Relaxed structures: Fm-3m PbF2(111) on Fm-3m HfO2(111)

3 cells of PbF2(111) on 4 of HfO2(111), with [11-2] along [10-1]; the film is strained by −1.3% and −1.3% in the plane and +1.5% along its normal. The learned potential PET-MAD placed the film on the substrate, for up to three pairs of terminations. DFT then relaxed up to 6 Å on each side of the interface, with the rest of the substrate held and the rest of the film rigid, and the same atoms of each slab alone.

The interface (36 F, 28 Hf, 56 O and 18 Pb atoms), relaxed in r2SCAN+rVV10:
138
Lattice="7.1247 0 0 -3.5624 6.1702 0 0 0 53.76" pbc="T T F"
O 0.002 2.056 7.054
O 3.564 2.056 7.054
O -1.779 5.141 7.054
O 1.783 5.141 7.054
Hf 1.778 3.079 7.853
Hf 5.341 3.079 7.853
Hf -0.003 6.164 7.853
Hf 3.559 6.164 7.853
O 1.782 1.027 8.585
O 5.344 1.027 8.585
O 0.001 4.112 8.585
O 3.563 4.112 8.585
O 1.781 3.083 9.987
O 5.344 3.083 9.987
O 0 6.168 9.987
O 3.562 6.168 9.987
Hf 1.775 1.026 10.729
Hf 5.337 1.026 10.729
Hf -0.006 4.111 10.729
Hf 3.556 4.111 10.729
O 0 2.055 11.457
O 3.562 2.055 11.457
O -1.782 5.14 11.457
O 1.781 5.14 11.457
O 1.781 1.028 12.924
O 5.343 1.028 12.924
O 0 4.114 12.924
O 3.562 4.114 12.924
Hf 0 2.057 13.651
Hf 3.562 2.057 13.651
Hf -1.781 5.142 13.651
Hf 1.781 5.142 13.651
O 0 0 14.378
O 3.562 0 14.378
O -1.781 3.085 14.378
O 1.781 3.085 14.378
O 0 2.057 15.833
O 3.562 2.057 15.833
O -1.781 5.142 15.833
O 1.781 5.142 15.833
Hf 0 0 16.56
Hf 3.562 0 16.56
Hf -1.781 3.085 16.56
Hf 1.781 3.085 16.56
O 1.781 1.028 17.287
O 5.343 1.028 17.287
O 0 4.114 17.287
O 3.562 4.114 17.287
O 0 0 18.741
O 3.562 0 18.741
O -1.781 3.085 18.741
O 1.781 3.085 18.741
Hf 1.781 1.028 19.468
Hf 5.343 1.028 19.468
Hf 0 4.114 19.468
Hf 3.562 4.114 19.468
O 0 2.057 20.196
O 3.562 2.057 20.196
O -1.781 5.142 20.196
O 1.781 5.142 20.196
O 5.417 1.018 21.606
O 3.6 4.193 21.62
O 1.691 0.965 21.693
O -0.058 4.095 21.743
Hf 3.54 2.038 22.362
Hf -0.022 2.053 22.395
Hf -1.805 5.129 22.386
Hf 1.745 5.125 22.42
O 3.644 0.111 23.106
O 1.902 3.089 23.051
O 5.193 2.982 23.165
O 3.458 6.138 23.252
O 0.047 2.306 24.471
O -1.61 5.075 24.455
O 1.55 4.981 24.701
O 3.452 2.019 24.822
Hf -1.778 3.083 25.271
Hf 3.468 6.092 25.28
Hf 1.739 3.004 25.419
Hf -0.094 6.158 25.419
O 1.503 0.871 26.016
O 5.512 1.058 26.012
O 3.682 4.237 26.108
O -0.271 4.051 26.427
F 3.484 0.417 27.476
F 1.938 2.87 27.508
Pb 0.89 0.594 28.665
Pb 0.593 4.572 28.67
Pb 4.251 2.858 28.772
F -0.329 2.504 29.46
F 3.003 4.609 29.536
F -1.562 4.875 29.51
F 2.587 1.55 29.786
F 4.43 2.656 31.14
F 0.617 0.545 31.213
F 0.723 4.764 31.298
Pb 3.047 0.587 32.123
Pb -0.443 2.664 32.107
Pb 3.085 4.726 32.099
F 5.472 0.597 32.995
F 1.909 2.654 32.995
F -1.653 4.71 32.995
F 3.097 0.598 34.688
F -0.465 2.655 34.688
F 3.097 4.712 34.688
Pb 5.474 0.597 35.571
Pb 1.911 2.653 35.571
Pb -1.651 4.71 35.571
F 0.722 0.597 36.45
F 4.284 2.654 36.45
F 0.722 4.71 36.45
F 5.472 0.598 38.143
F 1.91 2.655 38.143
F -1.653 4.712 38.143
Pb 0.724 0.597 39.026
Pb 4.286 2.653 39.026
Pb 0.724 4.71 39.026
F 3.097 0.597 39.904
F -0.466 2.654 39.904
F 3.097 4.71 39.904
F 0.722 0.598 41.597
F 4.285 2.655 41.597
F 0.722 4.712 41.597
Pb 3.096 0.598 42.497
Pb -0.466 2.654 42.497
Pb 3.096 4.711 42.497
F 5.472 0.596 43.437
F 1.91 2.653 43.437
F -1.652 4.709 43.437
F 3.095 0.595 44.983
F -0.467 2.651 44.983
F 3.095 4.708 44.983
Pb 5.467 0.592 45.937
Pb 1.904 2.649 45.937
Pb -1.658 4.706 45.937
F 0.718 0.595 46.666
F 4.28 2.651 46.666
F 0.718 4.708 46.666

The strained slab of Fm-3m PbF2(111) alone (36 F and 18 Pb atoms), relaxed in r2SCAN+rVV10:
54
Lattice="7.1247 0 0 -3.5624 6.1702 0 0 0 32" pbc="T T F"
F 5.451 0.605 6.674
F 1.891 2.66 6.673
F -1.673 4.716 6.674
Pb 0.702 0.603 7.392
Pb 4.264 2.66 7.395
Pb 0.702 4.716 7.392
F 3.077 0.604 8.331
F -0.484 2.661 8.33
F 3.078 4.718 8.33
F 0.703 0.603 9.86
F 4.266 2.661 9.862
F 0.704 4.716 9.861
Pb 3.078 0.604 10.809
Pb -0.484 2.661 10.809
Pb 3.078 4.716 10.809
F 5.454 0.604 11.697
F 1.892 2.661 11.697
F -1.671 4.717 11.697
F 3.08 0.605 13.39
F -0.483 2.662 13.39
F 3.08 4.718 13.39
Pb 5.456 0.604 14.273
Pb 1.894 2.66 14.273
Pb -1.669 4.717 14.273
F 0.704 0.604 15.152
F 4.267 2.661 15.152
F 0.704 4.717 15.152
F 5.455 0.605 16.845
F 1.892 2.662 16.845
F -1.67 4.718 16.845
Pb 0.706 0.604 17.728
Pb 4.269 2.66 17.728
Pb 0.706 4.717 17.728
F 3.079 0.604 18.607
F -0.483 2.661 18.607
F 3.079 4.717 18.607
F 0.705 0.605 20.299
F 4.267 2.662 20.299
F 0.705 4.718 20.299
Pb 3.078 0.605 21.199
Pb -0.484 2.661 21.199
Pb 3.078 4.718 21.199
F 5.455 0.603 22.139
F 1.893 2.659 22.139
F -1.67 4.716 22.139
F 3.077 0.601 23.684
F -0.485 2.658 23.684
F 3.077 4.715 23.684
Pb 5.449 0.599 24.639
Pb 1.887 2.656 24.639
Pb -1.676 4.712 24.639
F 0.701 0.601 25.368
F 4.263 2.658 25.368
F 0.701 4.715 25.368
